Relaxed surfaces of TaON (C2/m)

Miller indices refer to the conventional cell with roughly a = 13.0 Å, b = 3.9 Å, c = 6.7 Å, beta = 107.4°. A slab's termination, or an adsorbate's site, needn't be the most stable one. Unless it was free, the lattice is the bulk crystal's, which may come from another functional.

A (010) slab (24 N, 24 O and 24 Ta atoms), relaxed in r2SCAN:
72
Lattice="6.7219 0 0 2.7547 12.4453 0 0 0 24.5432" pbc="T T F"
O 2.77 1.801 7.153
O 6.707 10.645 7.153
N 5.595 0.661 7.312
N 3.882 11.785 7.312
O 3.947 4.312 7.402
O 5.529 8.133 7.402
N 6.623 3.081 7.478
N 2.853 9.365 7.478
Ta 0.978 1.302 7.62
Ta 4.682 2.397 7.576
Ta 4.795 10.049 7.576
Ta 8.498 11.143 7.62
Ta 3.775 4.937 9.15
Ta 5.701 7.509 9.15
N 5.863 5.518 9.229
N 3.614 6.927 9.229
Ta 6.827 3.869 9.299
O 1.893 4.463 9.313
O 7.584 7.982 9.313
Ta 2.649 8.576 9.299
N 4.714 2.864 9.412
N 4.762 9.581 9.412
O 1.002 1.535 9.454
O 8.475 10.91 9.454
O 3.879 4.516 11.196
O 5.598 7.93 11.196
N 6.689 3.187 11.273
N 2.787 9.258 11.273
N 5.594 0.67 11.442
O 2.845 1.726 11.415
Ta 4.647 2.312 11.381
Ta 4.83 10.133 11.381
O 6.632 10.719 11.415
N 3.882 11.775 11.442
Ta 0.977 1.28 11.493
Ta 8.5 11.166 11.493
O 1.894 4.496 13.128
Ta 3.762 4.943 13.05
N 5.866 5.552 13.101
N 3.61 6.893 13.101
Ta 5.715 7.502 13.05
O 7.583 7.949 13.128
Ta 6.814 3.91 13.162
Ta 2.663 8.535 13.162
O 0.859 1.707 13.347
N 4.771 3.035 13.27
N 4.706 9.41 13.27
O 8.617 10.738 13.347
N 6.746 3.358 15.131
O 3.736 4.688 15.089
O 5.74 7.757 15.089
N 2.731 9.087 15.131
O 2.845 1.759 15.23
Ta 4.633 2.353 15.244
Ta 4.844 10.092 15.244
O 6.631 10.686 15.23
N 5.597 0.704 15.314
N 3.879 11.741 15.314
Ta 0.963 1.286 15.393
Ta 8.513 11.159 15.393
Ta 3.76 4.921 16.923
Ta 5.717 7.525 16.923
Ta 6.778 3.826 16.967
Ta 2.698 8.619 16.967
O 0.791 1.91 17.141
N 4.837 3.142 17.066
N 4.64 9.303 17.066
O 8.686 10.535 17.141
N 5.865 5.562 17.231
N 3.611 6.883 17.231
O 1.968 4.422 17.39
O 7.508 8.023 17.39
